Relaxed surfaces of Rh3GaIn5Te (Fmm2)

Miller indices refer to the conventional cell with roughly a = 13.3 Å, b = 13.2 Å, c = 9.2 Å. A slab's termination, or an adsorbate's site, needn't be the most stable one. Unless it was free, the lattice is the bulk crystal's, which may come from another functional.

A (100) slab (8 Ga, 40 In, 24 Rh and 8 Te atoms), relaxed in RPBE:
80
Lattice="9.3304 0 0 0 13.5341 0 0 0 27.9727" pbc="T T F"
Ga 2.429 3.222 7.725
Ga 2.429 10.312 7.725
In 2.902 0 8.2
Te 6.107 0 8.221
Te 1.82 6.767 8.19
Rh 4.588 2.246 8.283
Rh 0.413 4.484 8.338
Rh 0.413 9.05 8.338
Rh 4.588 11.288 8.283
In 8.074 6.767 8.418
In 4.863 4.888 8.938
In 4.863 8.646 8.938
In 9.254 1.871 8.953
In 9.254 11.663 8.953
Rh 7.809 0 10.467
In 6.253 2.328 10.518
Rh 3.319 6.767 10.541
Rh 6.226 6.767 10.477
In 6.253 11.206 10.518
Rh 1.369 0 10.563
In 8.037 4.592 10.607
In 8.037 8.942 10.607
In 3.256 1.99 10.672
In 1.752 4.492 10.687
In 1.752 9.042 10.687
In 3.256 11.544 10.672
In 4.833 5.017 12.221
In 4.833 8.517 12.221
In 0.065 1.744 12.253
In 0.065 11.79 12.253
Te 6.203 0 12.658
In 7.887 6.767 12.724
Te 1.631 6.767 12.774
In 3.109 0 12.881
Rh 4.805 2.294 13.017
Rh 0.188 4.462 13.048
Rh 0.188 9.072 13.048
Rh 4.805 11.24 13.017
Ga 2.506 3.393 13.966
Ga 7.172 3.393 14.007
Ga 2.506 10.141 13.966
Ga 7.172 10.141 14.007
Rh 4.854 4.462 14.924
Rh 4.854 9.072 14.924
Rh 0.14 2.294 14.955
Rh 0.14 11.24 14.955
In 7.775 0 15.092
In 3.222 6.767 15.249
Te 6.296 6.767 15.199
Te 1.538 0 15.314
In 4.73 1.744 15.72
In 4.73 11.79 15.72
In 0.167 5.017 15.752
In 0.167 8.517 15.752
In 7.921 1.99 17.301
In 6.418 4.492 17.286
In 6.418 9.042 17.286
In 7.921 11.544 17.301
Rh 6.034 0 17.41
In 3.372 4.592 17.366
Rh 7.984 6.767 17.431
In 3.372 8.942 17.366
Rh 3.143 0 17.506
In 1.587 2.328 17.455
Rh 1.561 6.767 17.495
In 1.587 11.206 17.455
In 4.589 1.871 19.02
In 0.198 4.888 19.034
In 0.198 8.646 19.034
In 4.589 11.663 19.02
Rh 5.078 4.484 19.635
In 3.408 6.767 19.555
Rh 5.078 9.05 19.635
Rh 9.253 2.246 19.689
Rh 9.253 11.288 19.689
Te 1.442 0 19.751
In 7.567 0 19.773
Te 6.485 6.767 19.783
Ga 7.094 3.222 20.248
Ga 7.094 10.312 20.248

A (100) slab with O added as an adsorbate (8 Ga, 40 In, 1 O, 24 Rh and 8 Te atoms), relaxed in RPBE with the first 66 atoms held:
81
Lattice="9.3304 0 0 0 13.5341 0 0 0 27.9727" pbc="T T F"
Ga 2.429 3.222 6.475
Ga 2.429 10.312 6.475
In 2.902 0 6.95
Te 1.82 6.767 6.94
Te 6.107 0 6.971
Rh 4.588 2.246 7.033
Rh 4.588 11.288 7.033
Rh 0.413 4.484 7.088
Rh 0.413 9.05 7.088
In 8.074 6.767 7.168
In 9.254 1.871 7.703
In 4.863 4.888 7.688
In 4.863 8.646 7.688
In 9.254 11.663 7.703
Rh 7.809 0 9.217
Rh 6.226 6.767 9.227
Rh 1.369 0 9.313
In 6.253 2.328 9.268
Rh 3.319 6.767 9.291
In 6.253 11.206 9.268
In 3.256 1.99 9.422
In 1.752 4.492 9.437
In 8.037 4.592 9.357
In 8.037 8.942 9.357
In 1.752 9.042 9.437
In 3.256 11.544 9.422
In 0.065 1.744 11.003
In 4.833 5.017 10.971
In 4.833 8.517 10.971
In 0.065 11.79 11.003
Te 6.203 0 11.408
Te 1.631 6.767 11.524
In 7.887 6.767 11.474
In 3.109 0 11.631
Rh 4.805 2.294 11.767
Rh 0.188 4.462 11.798
Rh 0.188 9.072 11.798
Rh 4.805 11.24 11.767
Ga 2.506 3.393 12.716
Ga 2.506 10.141 12.716
Ga 7.172 3.393 12.757
Ga 7.172 10.141 12.757
Rh 0.14 2.294 13.705
Rh 4.854 4.462 13.674
Rh 4.854 9.072 13.674
Rh 0.14 11.24 13.705
In 7.775 0 13.842
Te 6.296 6.767 13.949
In 3.222 6.767 13.999
Te 1.538 0 14.064
In 4.73 1.744 14.47
In 0.167 5.017 14.502
In 0.167 8.517 14.502
In 4.73 11.79 14.47
In 6.418 4.492 16.036
In 6.418 9.042 16.036
In 7.921 1.99 16.051
In 3.372 4.592 16.116
In 3.372 8.942 16.116
In 7.921 11.544 16.051
Rh 6.034 0 16.16
In 1.587 2.328 16.205
Rh 1.561 6.767 16.245
Rh 7.984 6.767 16.181
In 1.587 11.206 16.205
Rh 3.143 0 16.256
In 4.582 11.629 17.729
In 4.571 1.871 17.768
In 0.224 4.881 17.788
In 0.157 8.661 17.766
In 3.42 6.806 18.289
Rh 9.225 2.233 18.444
Rh 5.057 4.485 18.383
Rh 5.119 9.05 18.387
Rh 9.306 11.255 18.385
Te 1.438 0.018 18.473
In 7.473 0.11 18.545
Te 6.48 6.742 18.518
Ga 7.088 3.266 19.001
Ga 7.054 10.349 19.164
O 7.66 11.984 19.876

A (100) slab with O added as an adsorbate (8 Ga, 40 In, 1 O, 24 Rh and 8 Te atoms), relaxed in RPBE with the first 66 atoms held:
81
Lattice="9.3304 0 0 0 13.5341 0 0 0 27.9727" pbc="T T F"
Ga 2.429 3.222 6.475
Ga 2.429 10.312 6.475
In 2.902 0 6.95
Te 1.82 6.767 6.94
Te 6.107 0 6.971
Rh 4.588 2.246 7.033
Rh 4.588 11.288 7.033
Rh 0.413 4.484 7.088
Rh 0.413 9.05 7.088
In 8.074 6.767 7.168
In 9.254 1.871 7.703
In 4.863 4.888 7.688
In 4.863 8.646 7.688
In 9.254 11.663 7.703
Rh 7.809 0 9.217
Rh 6.226 6.767 9.227
Rh 1.369 0 9.313
In 6.253 2.328 9.268
Rh 3.319 6.767 9.291
In 6.253 11.206 9.268
In 3.256 1.99 9.422
In 1.752 4.492 9.437
In 8.037 4.592 9.357
In 8.037 8.942 9.357
In 1.752 9.042 9.437
In 3.256 11.544 9.422
In 0.065 1.744 11.003
In 4.833 5.017 10.971
In 4.833 8.517 10.971
In 0.065 11.79 11.003
Te 6.203 0 11.408
Te 1.631 6.767 11.524
In 7.887 6.767 11.474
In 3.109 0 11.631
Rh 4.805 2.294 11.767
Rh 0.188 4.462 11.798
Rh 0.188 9.072 11.798
Rh 4.805 11.24 11.767
Ga 2.506 3.393 12.716
Ga 2.506 10.141 12.716
Ga 7.172 3.393 12.757
Ga 7.172 10.141 12.757
Rh 0.14 2.294 13.705
Rh 4.854 4.462 13.674
Rh 4.854 9.072 13.674
Rh 0.14 11.24 13.705
In 7.775 0 13.842
Te 6.296 6.767 13.949
In 3.222 6.767 13.999
Te 1.538 0 14.064
In 4.73 1.744 14.47
In 0.167 5.017 14.502
In 0.167 8.517 14.502
In 4.73 11.79 14.47
In 6.418 4.492 16.036
In 6.418 9.042 16.036
In 7.921 1.99 16.051
In 3.372 4.592 16.116
In 3.372 8.942 16.116
In 7.921 11.544 16.051
Rh 6.034 0 16.16
In 1.587 2.328 16.205
Rh 1.561 6.767 16.245
Rh 7.984 6.767 16.181
In 1.587 11.206 16.205
Rh 3.143 0 16.256
In 4.591 1.867 17.752
In 0.211 4.857 17.793
In 0.137 8.649 17.783
In 4.636 11.675 17.886
In 3.402 6.755 18.305
Rh 5.089 8.978 18.345
Rh 9.211 2.196 18.446
Rh 5.06 4.471 18.386
Rh 0.011 11.292 18.434
In 7.548 0.001 18.517
Te 6.51 6.72 18.543
Te 1.489 13.532 18.524
Ga 7.075 3.224 19.021
Ga 7.065 10.394 19.078
O 6.277 12.104 19.51

A (100) slab with O added as an adsorbate (8 Ga, 40 In, 1 O, 24 Rh and 8 Te atoms), relaxed in RPBE with the first 66 atoms held:
81
Lattice="9.3304 0 0 0 13.5341 0 0 0 27.9727" pbc="T T F"
Ga 2.429 3.222 6.475
Ga 2.429 10.312 6.475
In 2.902 0 6.95
Te 1.82 6.767 6.94
Te 6.107 0 6.971
Rh 4.588 2.246 7.033
Rh 4.588 11.288 7.033
Rh 0.413 4.484 7.088
Rh 0.413 9.05 7.088
In 8.074 6.767 7.168
In 9.254 1.871 7.703
In 4.863 4.888 7.688
In 4.863 8.646 7.688
In 9.254 11.663 7.703
Rh 7.809 0 9.217
Rh 6.226 6.767 9.227
Rh 1.369 0 9.313
In 6.253 2.328 9.268
Rh 3.319 6.767 9.291
In 6.253 11.206 9.268
In 3.256 1.99 9.422
In 1.752 4.492 9.437
In 8.037 4.592 9.357
In 8.037 8.942 9.357
In 1.752 9.042 9.437
In 3.256 11.544 9.422
In 0.065 1.744 11.003
In 4.833 5.017 10.971
In 4.833 8.517 10.971
In 0.065 11.79 11.003
Te 6.203 0 11.408
Te 1.631 6.767 11.524
In 7.887 6.767 11.474
In 3.109 0 11.631
Rh 4.805 2.294 11.767
Rh 0.188 4.462 11.798
Rh 0.188 9.072 11.798
Rh 4.805 11.24 11.767
Ga 2.506 3.393 12.716
Ga 2.506 10.141 12.716
Ga 7.172 3.393 12.757
Ga 7.172 10.141 12.757
Rh 0.14 2.294 13.705
Rh 4.854 4.462 13.674
Rh 4.854 9.072 13.674
Rh 0.14 11.24 13.705
In 7.775 0 13.842
Te 6.296 6.767 13.949
In 3.222 6.767 13.999
Te 1.538 0 14.064
In 4.73 1.744 14.47
In 0.167 5.017 14.502
In 0.167 8.517 14.502
In 4.73 11.79 14.47
In 6.418 4.492 16.036
In 6.418 9.042 16.036
In 7.921 1.99 16.051
In 3.372 4.592 16.116
In 3.372 8.942 16.116
In 7.921 11.544 16.051
Rh 6.034 0 16.16
In 1.587 2.328 16.205
Rh 1.561 6.767 16.245
Rh 7.984 6.767 16.181
In 1.587 11.206 16.205
Rh 3.143 0 16.256
In 4.582 1.882 17.768
In 4.581 11.654 17.772
In 0.227 4.994 17.981
In 0.225 8.542 17.98
Rh 9.281 2.273 18.441
Rh 5.101 4.508 18.379
In 3.383 6.767 18.38
Rh 5.101 9.027 18.378
Rh 9.28 11.263 18.442
Te 1.435 0.001 18.499
In 7.578 0.001 18.52
Te 6.551 6.769 18.542
O 1.256 6.769 18.9
Ga 7.106 3.228 18.976
Ga 7.104 10.31 18.975

A (100) slab with CO added as an adsorbate (1 C, 8 Ga, 40 In, 1 O, 24 Rh and 8 Te atoms), relaxed in RPBE with the first 66 atoms held:
82
Lattice="9.3304 0 0 0 13.5341 0 0 0 27.9727" pbc="T T F"
Ga 2.429 3.222 6.475
Ga 2.429 10.312 6.475
In 2.902 0 6.95
Te 1.82 6.767 6.94
Te 6.107 0 6.971
Rh 4.588 2.246 7.033
Rh 4.588 11.288 7.033
Rh 0.413 4.484 7.088
Rh 0.413 9.05 7.088
In 8.074 6.767 7.168
In 9.254 1.871 7.703
In 4.863 4.888 7.688
In 4.863 8.646 7.688
In 9.254 11.663 7.703
Rh 7.809 0 9.217
Rh 6.226 6.767 9.227
Rh 1.369 0 9.313
In 6.253 2.328 9.268
Rh 3.319 6.767 9.291
In 6.253 11.206 9.268
In 3.256 1.99 9.422
In 1.752 4.492 9.437
In 8.037 4.592 9.357
In 8.037 8.942 9.357
In 1.752 9.042 9.437
In 3.256 11.544 9.422
In 0.065 1.744 11.003
In 4.833 5.017 10.971
In 4.833 8.517 10.971
In 0.065 11.79 11.003
Te 6.203 0 11.408
Te 1.631 6.767 11.524
In 7.887 6.767 11.474
In 3.109 0 11.631
Rh 4.805 2.294 11.767
Rh 0.188 4.462 11.798
Rh 0.188 9.072 11.798
Rh 4.805 11.24 11.767
Ga 2.506 3.393 12.716
Ga 2.506 10.141 12.716
Ga 7.172 3.393 12.757
Ga 7.172 10.141 12.757
Rh 0.14 2.294 13.705
Rh 4.854 4.462 13.674
Rh 4.854 9.072 13.674
Rh 0.14 11.24 13.705
In 7.775 0 13.842
Te 6.296 6.767 13.949
In 3.222 6.767 13.999
Te 1.538 0 14.064
In 4.73 1.744 14.47
In 0.167 5.017 14.502
In 0.167 8.517 14.502
In 4.73 11.79 14.47
In 6.418 4.492 16.036
In 6.418 9.042 16.036
In 7.921 1.99 16.051
In 3.372 4.592 16.116
In 3.372 8.942 16.116
In 7.921 11.544 16.051
Rh 6.034 0 16.16
In 1.587 2.328 16.205
Rh 1.561 6.767 16.245
Rh 7.984 6.767 16.181
In 1.587 11.206 16.205
Rh 3.143 0 16.256
In 4.62 11.679 17.722
In 4.592 1.882 17.768
In 0.195 4.892 17.783
In 0.193 8.65 17.764
In 3.406 6.789 18.307
Rh 9.254 2.244 18.44
Rh 5.074 4.51 18.378
Rh 9.243 11.287 18.442
In 7.566 -0.001 18.533
Te 6.51 6.783 18.516
Te 1.446 13.532 18.502
Rh 4.931 9.133 18.635
Ga 7.095 3.236 18.975
Ga 7.089 10.303 18.985
C 4.018 9.335 20.271
O 3.501 9.516 21.3

A (111) slab with O added as an adsorbate (4 Ga, 20 In, 1 O, 12 Rh and 4 Te atoms), relaxed in RPBE with the first 26 atoms held:
41
Lattice="8.2193 0 0 -2.6479 7.824 0 0 0 26.1653" pbc="T T F"
In 1.998 0.923 5.375
Te 5.807 6.137 5.827
In 4.863 0.294 6.168
In 6.991 3.373 6.236
Rh 1.451 3.463 6.207
Rh 3.147 5.597 6.309
In 3.731 3.353 7.67
Ga 0.973 5.452 7.69
In 0.557 1.601 8.036
Rh 5.89 1.835 8.306
Rh -1.2 6.791 8.288
In 4.244 7.079 8.301
In 3.635 0.472 9.317
In 6.525 4.341 9.424
Rh 0.565 5.766 10.333
In 1.36 3.008 10.437
Rh 4.196 3.036 10.487
Te 3.262 5.574 10.613
Ga -1.646 7.239 11.003
In 6.525 1.45 11.053
Rh 4.361 7.051 12.612
Rh 0.565 1.489 12.743
Te 3.262 1.829 12.723
In -0.101 4.289 12.712
In 5.259 4.327 12.779
In 1.517 6.862 12.792
Ga 6.595 1.293 14.329
In -1.664 7.164 14.389
In 3.332 5.442 14.799
Rh 4.369 2.768 14.941
In 1.435 2.898 15.091
Rh 0.596 5.585 15.08
In 6.606 4.282 16.042
In 3.95 0.259 16.184
Rh 6.189 1.693 16.853
Rh -1.061 6.871 16.993
In 4.407 6.805 17.316
Ga 4.135 3.283 17.378
Te 0.549 1.507 17.633
In 1.156 5.19 17.86
O 3.304 4.708 18.232

A (111) slab with O added as an adsorbate (4 Ga, 20 In, 1 O, 12 Rh and 4 Te atoms), relaxed in RPBE with the first 27 atoms held:
41
Lattice="8.2193 0 0 -2.6479 7.824 0 0 0 26.1653" pbc="T T F"
In 1.315 5.33 5.88
Te 0.567 1.481 6.009
Ga 4.164 3.121 6.196
In 4.39 6.823 6.274
Rh -1.07 6.895 6.678
Rh 6.216 1.666 6.853
In 3.922 0.283 7.544
In 6.588 4.313 7.54
In 1.418 2.895 8.559
Rh 0.601 5.579 8.597
Rh 4.377 2.804 8.729
In 3.339 5.453 8.888
Ga 6.574 1.3 9.316
In -1.661 7.134 9.284
Rh 0.565 1.489 10.922
Te 3.262 1.829 10.942
In 5.259 4.327 10.886
In 1.517 6.862 10.873
In -0.101 4.289 10.954
Rh 4.361 7.051 11.053
In 6.525 1.45 12.612
Ga -1.646 7.239 12.662
Te 3.262 5.574 13.052
In 1.36 3.008 13.228
Rh 4.196 3.036 13.178
Rh 0.565 5.766 13.332
In 6.525 4.341 14.241
In 3.547 0.513 14.414
Rh 5.879 1.837 15.225
Rh -1.247 6.812 15.37
In 4.144 7.107 15.378
In 0.432 1.666 15.622
Ga 0.939 5.445 15.958
In 3.784 3.314 16.094
Rh 3.109 5.596 17.339
Rh 1.439 3.437 17.432
O 5.453 2.179 17.491
Te 5.763 6.153 17.823
In 4.8 0.149 17.943
In -1.11 3.443 17.957
In 1.883 0.875 18.213

A (111) slab (4 Ga, 20 In, 12 Rh and 4 Te atoms), relaxed in RPBE with the first 26 atoms held:
40
Lattice="8.2193 0 0 -2.6479 7.824 0 0 0 26.1653" pbc="T T F"
In 1.998 0.923 5.375
Te 5.807 6.137 5.827
In 4.863 0.294 6.168
In 6.991 3.373 6.236
Rh 1.451 3.463 6.207
Rh 3.147 5.597 6.309
In 3.731 3.353 7.67
Ga 0.973 5.452 7.69
In 0.557 1.601 8.036
Rh 5.89 1.835 8.306
Rh -1.2 6.791 8.288
In 4.244 7.079 8.301
In 3.635 0.472 9.317
In 6.525 4.341 9.424
Rh 0.565 5.766 10.333
In 1.36 3.008 10.437
Rh 4.196 3.036 10.487
Te 3.262 5.574 10.613
Ga -1.646 7.239 11.003
In 6.525 1.45 11.053
Rh 4.361 7.051 12.612
Rh 0.565 1.489 12.743
Te 3.262 1.829 12.723
In -0.101 4.289 12.712
In 5.259 4.327 12.779
In 1.517 6.862 12.792
Ga 6.618 1.262 14.305
In -1.663 7.136 14.37
In 3.349 5.441 14.837
Rh 4.395 2.794 14.93
In 1.426 2.898 15.108
Rh 0.604 5.581 15.063
In 3.939 0.28 16.1
In 6.594 4.313 16.11
Rh 6.249 1.656 16.769
Rh -1.06 6.894 16.976
In 4.404 6.822 17.414
Ga 4.209 3.079 17.482
Te 0.591 1.477 17.648
In 1.306 5.353 17.798

A (111) slab with CO added as an adsorbate (1 C, 4 Ga, 20 In, 1 O, 12 Rh and 4 Te atoms), relaxed in RPBE with the first 26 atoms held:
42
Lattice="8.2193 0 0 -2.6479 7.824 0 0 0 26.1653" pbc="T T F"
In 1.998 0.923 5.375
Te 5.807 6.137 5.827
In 4.863 0.294 6.168
In 6.991 3.373 6.236
Rh 1.451 3.463 6.207
Rh 3.147 5.597 6.309
In 3.731 3.353 7.67
Ga 0.973 5.452 7.69
In 0.557 1.601 8.036
Rh 5.89 1.835 8.306
Rh -1.2 6.791 8.288
In 4.244 7.079 8.301
In 3.635 0.472 9.317
In 6.525 4.341 9.424
Rh 0.565 5.766 10.333
In 1.36 3.008 10.437
Rh 4.196 3.036 10.487
Te 3.262 5.574 10.613
Ga -1.646 7.239 11.003
In 6.525 1.45 11.053
Rh 4.361 7.051 12.612
Rh 0.565 1.489 12.743
Te 3.262 1.829 12.723
In -0.101 4.289 12.712
In 5.259 4.327 12.779
In 1.517 6.862 12.792
Ga 6.607 1.265 14.297
In -1.657 7.148 14.414
In 3.35 5.444 14.803
Rh 4.388 2.784 14.935
In 1.427 2.924 15.037
Rh 0.581 5.619 15.063
In 3.931 0.244 16.138
In 6.612 4.275 16.099
Rh 6.227 1.65 16.781
Rh -1.048 6.739 17.271
In 4.373 6.87 17.325
Te 0.599 1.555 17.534
Ga 4.156 3.057 17.464
In 1.569 5.132 17.694
C -1.124 6.337 19.093
O -1.214 6.129 20.237

A (111) slab with CO added as an adsorbate (1 C, 4 Ga, 20 In, 1 O, 12 Rh and 4 Te atoms), relaxed in RPBE with the first 27 atoms held:
42
Lattice="8.2193 0 0 -2.6479 7.824 0 0 0 26.1653" pbc="T T F"
In 1.315 5.33 5.88
Te 0.567 1.481 6.009
Ga 4.164 3.121 6.196
In 4.39 6.823 6.274
Rh -1.07 6.895 6.678
Rh 6.216 1.666 6.853
In 3.922 0.283 7.544
In 6.588 4.313 7.54
In 1.418 2.895 8.559
Rh 0.601 5.579 8.597
Rh 4.377 2.804 8.729
In 3.339 5.453 8.888
Ga 6.574 1.3 9.316
In -1.661 7.134 9.284
Rh 0.565 1.489 10.922
Te 3.262 1.829 10.942
In 5.259 4.327 10.886
In 1.517 6.862 10.873
In -0.101 4.289 10.954
Rh 4.361 7.051 11.053
In 6.525 1.45 12.612
Ga -1.646 7.239 12.662
Te 3.262 5.574 13.052
In 1.36 3.008 13.228
Rh 4.196 3.036 13.178
Rh 0.565 5.766 13.332
In 6.525 4.341 14.241
In 3.57 0.524 14.336
In 4.235 7.139 15.339
Rh 5.853 1.866 15.353
Rh -1.206 6.799 15.352
In 0.547 1.613 15.657
Ga 0.97 5.452 15.928
In 3.702 3.374 16.022
Rh 3.122 5.622 17.429
In 4.832 0.341 17.481
In 6.95 3.357 17.468
Rh 1.426 3.502 17.549
Te 5.798 6.18 17.771
In 1.974 0.967 18.38
C 2.098 4.733 18.984
O 2.016 4.948 20.143

A (111) slab (4 Ga, 20 In, 12 Rh and 4 Te atoms), relaxed in RPBE with the first 27 atoms held:
40
Lattice="8.2193 0 0 -2.6479 7.824 0 0 0 26.1653" pbc="T T F"
In 1.315 5.33 5.88
Te 0.567 1.481 6.009
Ga 4.164 3.121 6.196
In 4.39 6.823 6.274
Rh -1.07 6.895 6.678
Rh 6.216 1.666 6.853
In 3.922 0.283 7.544
In 6.588 4.313 7.54
In 1.418 2.895 8.559
Rh 0.601 5.579 8.597
Rh 4.377 2.804 8.729
In 3.339 5.453 8.888
Ga 6.574 1.3 9.316
In -1.661 7.134 9.284
Rh 0.565 1.489 10.922
Te 3.262 1.829 10.942
In 5.259 4.327 10.886
In 1.517 6.862 10.873
In -0.101 4.289 10.954
Rh 4.361 7.051 11.053
In 6.525 1.45 12.612
Ga -1.646 7.239 12.662
Te 3.262 5.574 13.052
In 1.36 3.008 13.228
Rh 4.196 3.036 13.178
Rh 0.565 5.766 13.332
In 6.525 4.341 14.241
In 3.578 0.511 14.349
Rh 5.875 1.841 15.358
Rh -1.217 6.799 15.372
In 4.223 7.092 15.36
In 0.542 1.61 15.635
In 3.719 3.362 16.003
Ga 0.961 5.452 15.955
In 6.968 3.381 17.436
Rh 3.125 5.608 17.352
In 4.818 0.299 17.48
Rh 1.429 3.476 17.459
Te 5.783 6.147 17.829
In 1.964 0.947 18.32

A (011) slab (8 Ga, 40 In, 24 Rh and 8 Te atoms), relaxed in RPBE with the first 40 atoms held:
80
Lattice="13.6327 0 0 0 16.4386 0 0 0 22.0623" pbc="T T F"
Rh 0 1.1 9.723
In 4.615 1.13 9.678
In 9.018 1.13 9.678
Rh 4.362 6.506 9.741
Rh 9.271 6.506 9.741
Rh 0 9.319 9.723
In 4.615 9.35 9.678
In 9.018 9.35 9.678
Rh 4.362 14.726 9.741
Rh 9.271 14.726 9.741
In 0 3.936 9.78
In 0 12.155 9.78
In 1.659 6.991 10.009
In 11.974 6.991 10.009
In 1.659 15.21 10.009
In 11.974 15.21 10.009
In 6.816 5.608 10.933
In 6.816 13.828 10.933
In 6.816 2.749 11.011
In 6.816 10.969 11.011
Ga 3.408 4.293 11.051
Ga 10.224 4.293 11.051
Ga 3.408 12.513 11.051
Ga 10.224 12.513 11.051
In 1.659 1.661 12.001
In 11.974 1.661 12.001
In 1.659 9.88 12.001
In 11.974 9.88 12.001
Rh 0 7.662 12.127
Rh 0 15.881 12.127
Te 4.667 7.605 12.209
Te 8.966 7.605 12.209
Te 4.667 15.825 12.209
Te 8.966 15.825 12.209
Rh 4.362 2.083 12.358
Rh 9.271 2.083 12.358
Rh 4.362 10.302 12.358
Rh 9.271 10.302 12.358
In 0 4.88 12.48
In 0 13.1 12.48
In 0 13.774 7.127
Ga 3.391 14.774 7.336
Ga 10.242 14.774 7.336
In 5.143 4.276 8.163
In 8.49 4.276 8.163
Te 2.021 10.264 8.235
Te 11.611 10.264 8.235
In 5.145 12.365 8.228
In 8.488 12.365 8.228
Te 2.044 2.026 8.281
Te 11.588 2.026 8.281
Rh 6.816 2.11 8.396
Rh 6.816 10.266 8.402
In 6.816 7.446 8.478
In 6.816 15.719 8.454
Rh 2.431 12.869 8.695
Rh 11.201 12.869 8.695
Rh 2.514 4.566 8.859
Rh 11.118 4.566 8.859
Rh 2.439 12.134 13.318
Rh 11.194 12.134 13.318
Rh 6.816 6.537 13.416
Rh 6.816 14.765 13.416
Rh 2.427 3.92 13.455
Rh 11.205 3.92 13.455
In 2.085 6.66 13.601
In 11.547 6.66 13.601
In 2.203 14.803 13.706
In 11.429 14.803 13.706
In 5.081 4.503 13.812
In 8.552 4.503 13.812
In 6.816 9.539 13.802
In 5.088 12.681 13.832
In 8.545 12.681 13.832
In 6.816 1.28 13.852
Ga 3.003 1.726 14.646
Ga 10.63 1.726 14.646
In 0 11.234 14.743
In 0 0.369 14.809
In 0 3.341 14.919

A (011) slab (8 Ga, 40 In, 24 Rh and 8 Te atoms), relaxed in RPBE with the first 43 atoms held:
80
Lattice="13.6327 0 0 0 16.4386 0 0 0 22.0623" pbc="T T F"
In 0 13.774 5.877
Ga 3.391 14.774 6.086
Ga 10.242 14.774 6.086
In 5.143 4.276 6.913
In 8.49 4.276 6.913
Te 2.044 2.026 7.031
Te 11.588 2.026 7.031
Te 2.021 10.264 6.985
Te 11.611 10.264 6.985
In 5.145 12.365 6.978
In 8.488 12.365 6.978
Rh 6.816 2.11 7.146
In 6.816 7.446 7.228
Rh 6.816 10.266 7.152
In 6.816 15.719 7.204
Rh 2.431 12.869 7.445
Rh 11.201 12.869 7.445
Rh 2.514 4.566 7.609
Rh 11.118 4.566 7.609
In 4.615 1.13 8.428
In 9.018 1.13 8.428
In 4.615 9.35 8.428
In 9.018 9.35 8.428
Rh 0 1.1 8.473
In 0 3.936 8.53
Rh 4.362 6.506 8.491
Rh 9.271 6.506 8.491
Rh 0 9.319 8.473
In 0 12.155 8.53
Rh 4.362 14.726 8.491
Rh 9.271 14.726 8.491
In 1.659 6.991 8.759
In 11.974 6.991 8.759
In 1.659 15.21 8.759
In 11.974 15.21 8.759
In 6.816 5.608 9.683
In 6.816 13.828 9.683
In 6.816 2.749 9.761
Ga 3.408 4.293 9.801
Ga 10.224 4.293 9.801
In 6.816 10.969 9.761
Ga 3.408 12.513 9.801
Ga 10.224 12.513 9.801
In 1.681 1.719 10.584
In 11.951 1.719 10.584
In 1.715 9.872 10.826
In 11.917 9.872 10.826
Rh 0 7.758 10.886
Rh 0 15.984 10.948
Te 4.654 7.724 11.036
Te 8.979 7.724 11.036
Rh 4.419 10.449 11.031
Rh 9.213 10.449 11.031
Te 4.644 15.894 11.042
Te 8.989 15.894 11.042
Rh 4.401 2.163 11.12
Rh 9.232 2.163 11.12
In 0 4.963 11.102
In 0 13.282 11.136
Rh 2.406 12.214 12.072
Rh 11.226 12.214 12.072
Rh 2.409 3.965 12.167
Rh 11.224 3.965 12.167
Rh 6.816 6.6 12.156
Rh 6.816 14.813 12.165
In 2.059 6.692 12.36
In 11.574 6.692 12.36
In 5.067 4.58 12.541
In 8.566 4.58 12.541
In 2.194 14.879 12.524
In 11.439 14.879 12.524
In 6.816 1.363 12.626
In 6.816 9.651 12.609
In 5.071 12.758 12.588
In 8.562 12.758 12.588
Ga 2.948 1.747 13.323
Ga 10.684 1.747 13.323
In 0 11.421 13.413
In 0 0.507 13.558
In 0 3.468 13.589

A (011) slab (8 Ga, 40 In, 24 Rh and 8 Te atoms), relaxed in RPBE with the first 45 atoms held:
80
Lattice="13.6327 0 0 0 16.4386 0 0 0 22.0623" pbc="T T F"
In 0 3.341 5.893
In 0 0.369 6.003
In 0 11.234 6.069
Ga 3.003 1.726 6.167
Ga 10.63 1.726 6.167
In 6.816 1.28 6.96
In 5.081 4.503 7.001
In 8.552 4.503 7.001
In 6.816 9.539 7.01
In 5.088 12.681 6.98
In 8.545 12.681 6.98
In 2.203 14.803 7.106
In 11.429 14.803 7.106
In 2.085 6.66 7.211
In 11.547 6.66 7.211
Rh 2.427 3.92 7.358
Rh 11.205 3.92 7.358
Rh 6.816 6.537 7.397
Rh 6.816 14.765 7.396
Rh 2.439 12.134 7.495
Rh 11.194 12.134 7.495
In 0 4.88 8.332
In 0 13.1 8.332
Rh 4.362 2.083 8.454
Rh 9.271 2.083 8.454
Rh 4.362 10.302 8.454
Rh 9.271 10.302 8.454
Te 4.667 7.605 8.604
Te 8.966 7.605 8.604
Te 4.667 15.825 8.604
Te 8.966 15.825 8.604
Rh 0 7.662 8.685
Rh 0 15.881 8.685
In 1.659 1.661 8.812
In 11.974 1.661 8.812
In 1.659 9.88 8.812
In 11.974 9.88 8.812
In 6.816 2.749 9.801
Ga 3.408 4.293 9.761
Ga 10.224 4.293 9.761
In 6.816 10.969 9.801
Ga 3.408 12.513 9.761
Ga 10.224 12.513 9.761
In 6.816 5.608 9.879
In 6.816 13.828 9.879
In 1.689 15.2 10.737
In 11.944 15.2 10.737
Rh 0 1.05 11.028
Rh 4.429 6.433 10.971
Rh 9.203 6.433 10.971
In 1.713 6.952 10.952
In 11.92 6.952 10.952
Rh 0 9.167 11.038
In 0 11.951 10.999
Rh 4.402 14.646 11.039
Rh 9.23 14.646 11.039
In 4.445 1.184 11.253
In 9.187 1.184 11.253
In 4.425 9.323 11.255
In 9.208 9.323 11.255
In 0 4.074 11.4
Rh 2.568 4.507 11.99
Rh 11.065 4.507 11.99
Rh 2.394 12.829 12.112
Rh 11.238 12.829 12.112
In 6.816 7.474 12.246
In 6.816 15.769 12.243
Rh 6.816 2.079 12.388
Rh 6.816 10.217 12.362
In 5.138 12.31 12.543
In 8.495 12.31 12.543
Te 1.948 1.984 12.631
Te 11.684 1.984 12.631
In 5.196 4.276 12.632
In 8.436 4.276 12.632
Te 1.943 10.211 12.676
Te 11.689 10.211 12.676
Ga 3.422 14.723 13.435
Ga 10.21 14.723 13.435
In 0 13.763 13.493
